Relaxed structures from a DFT study of these cases:
- the reaction Al(Me2amd)* + F* + H(Me2amd)(g) → Al(Me2amd)2* + HF(g) (Me2amd = N,N'-dimethylacetamidinate) at a top Al atom (originally bonded to 5 F) on α-AlF3(01-12) at its fivefold site
- the reaction Al(Me2amd)2* + F* → Al vacancy + AlF(Me2amd)2(g) (Me2amd = N,N'-dimethylacetamidinate) at a top Al atom (originally bonded to 5 F) on α-AlF3(01-12) at its fivefold site
- the reaction Al* + 3 F* → Al vacancy + AlF3(g) at a top Al atom (originally bonded to 5 F) on α-AlF3(01-12) at its fivefold site
- the reaction Al* + 3 F* + 2 H(Me2amd)(g) → Al vacancy + AlF(Me2amd)2(g) + 2 HF(g) (Me2amd = N,N'-dimethylacetamidinate) at a top Al atom (originally bonded to 5 F) on α-AlF3(01-12) at its fivefold site
- the vacancy left by removing a top Al atom (originally bonded to 5 F) and 3 F on α-AlF3(01-12) at its fivefold site
- the etch reaction AlF3(s) + 2 H(Me2amd)(g) → AlF(Me2amd)2(g) + 2 HF(g) (Me2amd = N,N'-dimethylacetamidinate) of bulk AlF3 (R-3c)
- a top Al atom (originally bonded to 5 F) carrying 1 Me2amd (the surface has 1 F fewer; Me2amd = N,N'-dimethylacetamidinate) on α-AlF3(01-12) at its fivefold site
- a top Al atom (originally bonded to 5 F) carrying 2 Me2amd (the surface has 2 F fewer; Me2amd = N,N'-dimethylacetamidinate) on α-AlF3(01-12) at its fivefold site

They can include metastable forms and reference structures, such as a clean host or a free molecule. Learned potentials proposed many of the starting structures, and made any amorphous part.

A slab (Al48C8F142H18N4), relaxed in r2SCAN+rVV10 with the first 56 atoms held:
220
Lattice="13.872 0 0 0.5614 13.8607 0 0 0 30" pbc="T T F"
F 6.68 0.451 6
F 13.616 0.451 6.001
F 3.353 3.916 6
F 10.285 3.914 6.001
F 6.958 7.379 6.001
F 13.898 7.383 6
F 3.633 10.847 6
F 10.57 10.849 6
F 1.965 0.369 7.363
F 8.901 0.369 7.363
F 3.991 1.794 7.396
F 10.927 1.794 7.397
F 5.574 3.834 7.363
F 12.509 3.834 7.362
F 0.663 5.26 7.395
F 7.6 5.259 7.396
F 2.246 7.3 7.363
F 9.181 7.299 7.362
F 4.272 8.725 7.396
F 11.207 8.725 7.395
F 5.854 10.765 7.363
F 12.791 10.765 7.363
F 0.944 12.19 7.396
F 7.88 12.19 7.396
Al 0.153 0.141 7.579
Al 7.089 0.141 7.579
Al 3.762 3.606 7.579
Al 10.697 3.606 7.58
Al 0.434 7.072 7.579
Al 7.37 7.071 7.579
Al 4.042 10.536 7.579
Al 10.978 10.537 7.579
Al 3.605 0.18 7.966
Al 10.541 0.18 7.967
Al 0.277 3.646 7.966
Al 7.214 3.645 7.967
Al 3.886 7.111 7.966
Al 10.822 7.111 7.965
Al 0.559 10.576 7.966
Al 7.494 10.576 7.966
F 6.93 1.913 8.076
F 13.866 1.913 8.076
F 2.002 3.298 8.083
F 8.938 3.297 8.086
F 3.603 5.378 8.076
F 10.539 5.378 8.075
F 5.611 6.763 8.085
F 12.546 6.763 8.082
F 7.211 8.843 8.075
F 14.147 8.843 8.077
F 2.283 10.227 8.084
F 9.219 10.228 8.083
F 3.883 12.308 8.076
F 10.819 12.308 8.077
F 5.891 13.693 8.084
F 12.827 13.693 8.084
F 4.122 3.331 9.421
F 11.062 3.36 9.437
F 0.828 6.806 9.417
F 7.75 6.807 9.423
F 4.424 10.266 9.427
F 11.365 10.286 9.423
F 1.094 13.736 9.433
F 8.03 13.719 9.418
F 3.288 0.596 9.618
F 10.222 0.559 9.617
F 6.859 4.072 9.606
F 13.87 4.066 9.621
F 3.585 7.542 9.618
F 10.505 7.555 9.606
F 7.181 10.995 9.618
F 14.125 11.002 9.619
F 9.027 4.075 10.779
F 11.242 5.514 10.849
F 5.455 0.58 10.866
F 12.397 0.58 10.896
F 0.68 2.009 10.923
F 7.594 2.004 10.867
F 2.117 4.042 10.938
F 4.276 5.48 10.865
F 5.752 7.528 10.896
F 12.694 7.556 10.864
F 7.888 8.948 10.889
F 0.97 8.951 10.884
F 2.419 10.991 10.888
F 9.349 11.002 10.893
F 4.556 12.401 10.893
F 11.494 12.408 10.947
Al 7.212 0.273 11.126
Al 3.884 3.736 11.131
Al 0.562 7.205 11.125
Al 7.509 7.196 11.139
Al 4.168 10.662 11.141
Al 11.104 10.666 11.138
Al 0.273 0.279 11.151
Al 10.781 3.768 11.216
Al 3.746 0.273 11.348
Al 7.373 3.746 11.332
Al 4.038 7.201 11.349
Al 10.975 7.201 11.331
Al 7.637 10.674 11.349
Al 10.671 0.299 11.357
Al 0.379 3.742 11.384
Al 0.704 10.675 11.352
F 3.51 2.032 11.628
F 10.393 2.019 11.568
F 5.605 3.418 11.596
F 12.531 3.4 11.58
F 7.104 5.511 11.626
F 14.044 5.52 11.622
F 2.284 6.886 11.614
F 9.219 6.897 11.62
F 3.787 8.966 11.627
F 10.71 8.978 11.583
F 5.883 10.35 11.626
F 12.827 10.347 11.621
F 7.378 12.433 11.619
F 14.333 12.434 11.634
F 2.556 13.81 11.625
F 9.476 13.799 11.629
F 10.444 4.179 12.816
F 6.877 0.738 12.863
F 13.838 0.731 12.909
F 3.597 4.221 12.853
F 7.221 7.683 12.887
F 14.152 7.691 12.864
F 3.852 11.118 12.89
F 10.788 11.056 12.904
F 11.063 0.067 13.095
F 7.761 3.445 13.051
F 0.661 3.476 13.148
F 4.44 6.93 13.078
F 11.384 7.081 13.061
F 1.107 10.419 13.088
F 8.019 10.403 13.085
F 4.713 13.846 13.071
F 5.759 4.112 14.29
F 2.134 0.606 14.384
F 4.349 2.113 14.414
F 0.97 5.589 14.389
F 7.907 5.605 14.412
F 2.443 7.54 14.432
F 12.943 10.949 14.4
F 8.13 12.534 14.411
Al 7.279 0.417 14.5
F 9.026 0.609 14.463
Al 4.043 3.857 14.476
Al 0.707 7.317 14.488
Al 7.619 7.331 14.521
F 4.54 9.061 14.455
Al 4.252 10.796 14.533
Al 11.203 10.791 14.547
F 5.998 11.013 14.456
F 1.183 12.544 14.517
Al 0.385 0.439 14.551
F 11.146 2.207 14.568
F 9.362 7.564 14.572
F 11.43 9.031 14.715
F 10.811 5.439 14.804
Al 3.886 0.387 14.895
Al 10.813 0.502 14.893
Al 7.511 3.854 14.854
Al 11.138 7.152 14.897
Al 4.196 7.286 14.918
Al 0.828 10.769 14.92
Al 7.76 10.793 14.907
F 2.422 3.47 14.969
Al 0.625 3.865 15.015
F 5.678 0.052 15.123
F 12.618 0.161 15.144
F 7.135 2.046 15.122
F 12.722 4.078 15.05
F 3.898 5.484 15.138
F 5.997 7.015 15.11
F 12.961 6.998 15.068
F 0.572 8.956 15.133
F 7.48 8.989 15.142
F 2.627 10.491 15.141
F 9.566 10.539 15.141
F 4.132 12.442 15.139
F 11.141 12.47 15.098
F 9.215 3.479 15.237
F 0.355 2.038 15.277
Al 10.956 3.826 15.648
F 7.026 4.283 16.411
F 3.574 0.792 16.484
F 3.923 7.681 16.516
F 0.453 11.121 16.515
F 7.511 11.206 16.512
F 0.834 4.379 16.604
N 10.436 0.724 16.743
H 9.397 13.219 16.714
N 10.974 7.171 16.786
H 12.374 8.725 16.921
N 11.613 2.694 17.128
N 10.172 4.991 17.198
C 10.163 13.577 17.403
C 11.165 1.522 17.545
C 11.503 8.36 17.466
H 10.775 9.18 17.53
H 12.716 4.405 17.632
C 10.33 6.259 17.551
H 9.186 3.2 17.662
H 10.72 12.688 17.72
C 12.476 3.436 18.054
C 9.35 4.178 18.104
H 13.43 2.929 18.209
H 9.084 0.128 18.271
H 8.36 4.603 18.254
H 11.849 8.134 18.474
C 11.464 1.075 18.95
C 9.76 6.722 18.871
H 11.994 3.593 19.023
H 8.722 6.403 18.956
H 9.788 7.799 18.979
H 11.274 0.017 19.089
H 9.831 4.039 19.079
H 12.506 1.273 19.192
H 10.859 1.635 19.669
H 10.294 6.271 19.711

A slab (Al48C8F142H18N4), relaxed in r2SCAN+rVV10 with the first 56 atoms held:
220
Lattice="13.872 0 0 0.5614 13.8607 0 0 0 30" pbc="T T F"
F 6.68 0.451 6
F 13.616 0.451 6.001
F 3.353 3.916 6
F 10.285 3.914 6.001
F 6.958 7.379 6.001
F 13.898 7.383 6
F 3.633 10.847 6
F 10.57 10.849 6
F 1.965 0.369 7.363
F 8.901 0.369 7.363
F 3.991 1.794 7.396
F 10.927 1.794 7.397
F 5.574 3.834 7.363
F 12.509 3.834 7.362
F 0.663 5.26 7.395
F 7.6 5.259 7.396
F 2.246 7.3 7.363
F 9.181 7.299 7.362
F 4.272 8.725 7.396
F 11.207 8.725 7.395
F 5.854 10.765 7.363
F 12.791 10.765 7.363
F 0.944 12.19 7.396
F 7.88 12.19 7.396
Al 0.153 0.141 7.579
Al 7.089 0.141 7.579
Al 3.762 3.606 7.579
Al 10.697 3.606 7.58
Al 0.434 7.072 7.579
Al 7.37 7.071 7.579
Al 4.042 10.536 7.579
Al 10.978 10.537 7.579
Al 3.605 0.18 7.966
Al 10.541 0.18 7.967
Al 0.277 3.646 7.966
Al 7.214 3.645 7.967
Al 3.886 7.111 7.966
Al 10.822 7.111 7.965
Al 0.559 10.576 7.966
Al 7.494 10.576 7.966
F 6.93 1.913 8.076
F 13.866 1.913 8.076
F 2.002 3.298 8.083
F 8.938 3.297 8.086
F 3.603 5.378 8.076
F 10.539 5.378 8.075
F 5.611 6.763 8.085
F 12.546 6.763 8.082
F 7.211 8.843 8.075
F 14.147 8.843 8.077
F 2.283 10.227 8.084
F 9.219 10.228 8.083
F 3.883 12.308 8.076
F 10.819 12.308 8.077
F 5.891 13.693 8.084
F 12.827 13.693 8.084
F 4.122 3.332 9.422
F 11.062 3.361 9.437
F 0.828 6.805 9.417
F 7.751 6.807 9.424
F 4.424 10.266 9.427
F 11.365 10.286 9.423
F 1.095 13.736 9.434
F 8.03 13.72 9.418
F 3.287 0.596 9.618
F 10.222 0.559 9.617
F 6.859 4.073 9.605
F 13.87 4.065 9.622
F 3.586 7.541 9.618
F 10.505 7.556 9.606
F 7.181 10.996 9.618
F 14.124 11.002 9.62
F 9.027 4.075 10.778
F 11.242 5.514 10.85
F 5.455 0.58 10.865
F 12.397 0.58 10.897
F 0.679 2.009 10.926
F 7.593 2.005 10.864
F 2.116 4.042 10.939
F 4.276 5.48 10.866
F 5.752 7.528 10.897
F 12.694 7.556 10.865
F 7.888 8.948 10.889
F 0.97 8.951 10.884
F 2.419 10.991 10.887
F 9.35 11.002 10.892
F 4.556 12.401 10.892
F 11.494 12.408 10.948
Al 7.212 0.274 11.125
Al 3.883 3.736 11.132
Al 0.562 7.205 11.125
Al 7.509 7.197 11.139
Al 4.168 10.663 11.14
Al 11.105 10.667 11.138
Al 0.273 0.279 11.151
Al 10.781 3.769 11.216
Al 3.745 0.274 11.347
Al 7.372 3.746 11.331
Al 4.038 7.202 11.35
Al 10.975 7.202 11.331
Al 7.638 10.674 11.349
Al 10.671 0.3 11.357
Al 0.379 3.741 11.386
Al 0.705 10.675 11.352
F 3.51 2.033 11.628
F 10.392 2.02 11.568
F 5.604 3.418 11.596
F 12.531 3.401 11.582
F 7.104 5.512 11.626
F 14.043 5.519 11.623
F 2.284 6.887 11.614
F 9.219 6.897 11.62
F 3.787 8.967 11.627
F 10.709 8.978 11.582
F 12.827 10.347 11.621
F 5.884 10.35 11.625
F 7.379 12.433 11.62
F 14.333 12.434 11.633
F 2.556 13.81 11.625
F 9.476 13.8 11.629
F 10.443 4.18 12.816
F 6.876 0.74 12.861
F 13.839 0.73 12.911
F 3.594 4.222 12.854
F 7.22 7.684 12.887
F 14.153 7.69 12.864
F 3.854 11.121 12.889
F 10.789 11.056 12.905
F 11.064 0.068 13.095
F 7.76 3.444 13.05
F 4.439 6.932 13.079
F 11.382 7.082 13.062
F 1.109 10.42 13.087
F 8.023 10.401 13.084
F 4.71 13.849 13.07
F 0.66 3.476 13.151
F 5.758 4.112 14.287
F 2.134 0.608 14.39
F 4.346 2.116 14.412
F 0.97 5.587 14.398
F 7.905 5.605 14.41
F 2.442 7.54 14.431
F 12.946 10.95 14.4
F 8.135 12.534 14.408
Al 7.28 0.417 14.497
F 9.026 0.612 14.459
Al 4.042 3.859 14.476
Al 0.706 7.316 14.488
Al 7.618 7.331 14.521
F 4.542 9.064 14.455
Al 4.255 10.799 14.532
Al 11.205 10.793 14.548
F 6.002 11.014 14.452
F 1.183 12.543 14.519
Al 0.384 0.438 14.554
F 11.146 2.208 14.568
F 9.36 7.563 14.576
F 11.431 9.031 14.714
F 10.812 5.441 14.803
Al 3.888 0.389 14.894
Al 10.812 0.504 14.893
Al 7.509 3.854 14.853
Al 11.137 7.154 14.897
Al 4.195 7.29 14.92
Al 0.831 10.768 14.92
Al 7.763 10.794 14.905
F 2.422 3.474 14.975
Al 0.623 3.864 15.021
F 5.679 0.05 15.115
F 12.616 0.16 15.146
F 7.135 2.046 15.122
F 12.719 4.079 15.053
F 3.899 5.488 15.138
F 5.996 7.017 15.11
F 12.96 6.999 15.066
F 0.572 8.956 15.132
F 7.48 8.99 15.144
F 2.631 10.495 15.141
F 9.569 10.539 15.145
F 4.136 12.445 15.136
F 11.142 12.47 15.099
F 9.213 3.481 15.236
F 0.352 2.037 15.279
Al 10.952 3.829 15.649
F 7.021 4.283 16.408
F 3.575 0.802 16.481
F 3.911 7.695 16.514
F 0.468 11.107 16.52
F 7.518 11.203 16.511
F 0.829 4.371 16.612
N 10.431 0.726 16.743
H 9.391 13.224 16.707
N 10.979 7.173 16.787
H 12.383 8.724 16.913
N 11.603 2.699 17.13
N 10.167 4.998 17.197
C 10.154 13.579 17.4
C 11.154 1.527 17.547
C 11.518 8.359 17.465
H 10.792 9.179 17.539
H 12.706 4.409 17.637
C 10.337 6.262 17.555
H 9.168 3.212 17.657
H 10.709 12.69 17.717
C 12.462 3.441 18.061
C 9.341 4.188 18.101
H 13.413 2.935 18.225
H 9.073 0.131 18.265
H 8.354 4.621 18.253
H 11.874 8.129 18.469
C 9.782 6.721 18.882
C 11.45 1.082 18.953
H 11.972 3.602 19.025
H 8.74 6.418 18.971
H 9.828 7.797 19.002
H 11.245 0.028 19.099
H 9.82 4.044 19.076
H 12.496 1.265 19.19
H 10.857 1.654 19.673
H 10.314 6.252 19.713

A slab (Al48C8F142H18N4), relaxed in r2SCAN+rVV10 with the first 56 atoms held:
220
Lattice="13.872 0 0 0.5614 13.8607 0 0 0 30" pbc="T T F"
F 6.68 0.451 6
F 13.616 0.451 6.001
F 3.353 3.916 6
F 10.285 3.914 6.001
F 6.958 7.379 6.001
F 13.898 7.383 6
F 3.633 10.847 6
F 10.57 10.849 6
F 1.965 0.369 7.363
F 8.901 0.369 7.363
F 3.991 1.794 7.396
F 10.927 1.794 7.397
F 5.574 3.834 7.363
F 12.509 3.834 7.362
F 0.663 5.26 7.395
F 7.6 5.259 7.396
F 2.246 7.3 7.363
F 9.181 7.299 7.362
F 4.272 8.725 7.396
F 11.207 8.725 7.395
F 5.854 10.765 7.363
F 12.791 10.765 7.363
F 0.944 12.19 7.396
F 7.88 12.19 7.396
Al 0.153 0.141 7.579
Al 7.089 0.141 7.579
Al 3.762 3.606 7.579
Al 10.697 3.606 7.58
Al 0.434 7.072 7.579
Al 7.37 7.071 7.579
Al 4.042 10.536 7.579
Al 10.978 10.537 7.579
Al 3.605 0.18 7.966
Al 10.541 0.18 7.967
Al 0.277 3.646 7.966
Al 7.214 3.645 7.967
Al 3.886 7.111 7.966
Al 10.822 7.111 7.965
Al 0.559 10.576 7.966
Al 7.494 10.576 7.966
F 6.93 1.913 8.076
F 13.866 1.913 8.076
F 2.002 3.298 8.083
F 8.938 3.297 8.086
F 3.603 5.378 8.076
F 10.539 5.378 8.075
F 5.611 6.763 8.085
F 12.546 6.763 8.082
F 7.211 8.843 8.075
F 14.147 8.843 8.077
F 2.283 10.227 8.084
F 9.219 10.228 8.083
F 3.883 12.308 8.076
F 10.819 12.308 8.077
F 5.891 13.693 8.084
F 12.827 13.693 8.084
F 4.115 3.335 9.426
F 11.07 3.354 9.434
F 0.836 6.797 9.409
F 4.421 10.273 9.429
F 11.372 10.293 9.429
F 1.096 13.729 9.424
F 8.031 13.719 9.414
F 7.724 6.836 9.482
F 3.279 0.601 9.616
F 10.22 0.557 9.618
F 6.842 4.057 9.607
F 13.821 4.107 9.591
F 3.612 7.534 9.625
F 10.522 7.563 9.605
F 7.188 10.971 9.624
F 14.126 11.01 9.618
F 9.016 4.064 10.761
F 11.271 5.503 10.812
F 12.709 7.553 10.843
F 5.445 0.592 10.863
F 12.395 0.586 10.886
F 0.662 2.019 10.875
F 7.581 1.999 10.853
F 2.101 4.047 10.885
F 4.258 5.469 10.912
F 0.974 8.957 10.875
F 2.417 11.003 10.886
F 9.359 10.996 10.884
F 4.551 12.414 10.893
F 5.761 7.531 10.987
F 7.892 8.94 10.977
F 11.497 12.419 10.98
Al 0.267 0.278 11.129
Al 7.207 0.273 11.119
Al 3.869 3.735 11.14
Al 0.568 7.214 11.108
Al 4.171 10.669 11.144
Al 11.105 10.66 11.148
Al 10.762 3.787 11.203
Al 3.742 0.28 11.345
Al 7.36 3.738 11.336
Al 0.363 3.756 11.282
Al 7.524 7.187 11.274
Al 10.989 7.187 11.331
Al 0.707 10.679 11.348
Al 10.666 0.313 11.36
Al 4.046 7.211 11.363
Al 7.644 10.67 11.362
F 3.476 2.037 11.623
F 10.396 2.037 11.558
F 5.573 3.408 11.609
F 12.538 3.411 11.594
F 7.094 5.477 11.642
F 14.054 5.514 11.621
F 2.278 6.891 11.595
F 9.261 6.855 11.614
F 3.773 8.979 11.628
F 10.74 8.963 11.606
F 5.879 10.367 11.634
F 12.835 10.353 11.621
F 7.376 12.441 11.592
F 14.332 12.443 11.636
F 2.545 13.825 11.621
F 9.479 13.813 11.64
F 10.427 4.214 12.797
F 6.869 0.727 12.854
F 13.835 0.76 12.885
F 3.455 4.165 12.904
F 14.152 7.674 12.853
F 10.801 11.063 12.908
F 3.844 11.151 12.884
F 7.748 3.38 13.041
F 11.48 6.986 13.038
F 7.326 7.573 13.03
F 4.139 0.028 13.078
F 11.081 0.175 13.117
F 0.716 3.471 13.059
F 4.386 6.915 13.079
F 1.105 10.407 13.083
F 8.056 10.487 13.08
F 5.703 4.117 14.178
F 2.122 0.594 14.385
F 7.88 5.509 14.382
F 9.475 7.451 14.433
F 2.437 7.564 14.366
F 4.541 9.095 14.432
F 12.959 10.955 14.424
F 6.003 11.077 14.44
F 8.164 12.568 14.425
Al 0.382 0.409 14.511
Al 7.278 0.423 14.491
F 9.037 0.676 14.487
F 4.227 2.162 14.486
Al 4.025 3.906 14.513
F 1.042 5.573 14.486
Al 0.725 7.35 14.473
Al 4.271 10.82 14.521
F 1.164 12.536 14.465
Al 11.214 10.79 14.551
F 11.2 2.324 14.704
F 11.453 9.022 14.667
Al 0.68 3.81 14.767
Al 7.431 3.859 14.836
Al 3.879 0.385 14.914
Al 10.815 0.56 14.914
F 11.092 5.279 14.856
Al 11.158 7.09 14.863
Al 4.205 7.333 14.905
Al 7.698 7.258 14.85
Al 0.843 10.767 14.917
Al 7.774 10.797 14.907
F 7.499 9.062 15.042
F 5.658 0.068 15.113
F 7.08 2.039 15.089
F 5.917 7.019 15.053
F 13.008 6.994 15.062
F 0.585 8.967 15.148
F 2.638 10.511 15.124
F 4.117 12.46 15.146
F 11.175 12.511 15.063
F 12.636 0.216 15.164
F 0.386 2.065 15.162
F 2.361 3.596 15.24
F 3.864 5.51 15.164
F 9.6 10.576 15.177
F 9.13 3.452 15.315
F 13.167 4.201 15.622
Al 10.781 3.84 15.849
F 6.808 4.156 16.375
F 3.53 0.791 16.499
F 8.009 7.036 16.493
F 3.784 7.729 16.476
F 0.507 11.154 16.514
F 7.517 11.266 16.499
H 9.434 13.191 16.681
N 10.441 0.733 16.78
N 11.027 7.146 16.761
H 12.42 8.709 16.858
N 10.091 5.044 17.235
N 11.541 2.729 17.263
C 11.533 8.37 17.392
H 10.796 9.184 17.388
C 10.179 13.542 17.393
C 10.299 6.324 17.536
C 11.127 1.521 17.624
H 10.756 12.659 17.687
H 9.05 3.298 17.768
H 12.554 4.464 17.847
C 9.175 4.318 18.126
H 8.181 4.763 18.115
C 12.386 3.457 18.214
H 9.08 0.054 18.265
H 13.361 2.976 18.33
H 11.84 8.197 18.424
C 9.717 6.86 18.815
H 9.725 7.943 18.841
H 8.682 6.542 18.896
C 11.418 1.035 19.017
H 11.8 13.832 19.123
H 11.92 3.54 19.199
H 9.551 4.272 19.154
H 12.458 1.232 19.272
H 10.804 1.567 19.749
H 10.258 6.478 19.685
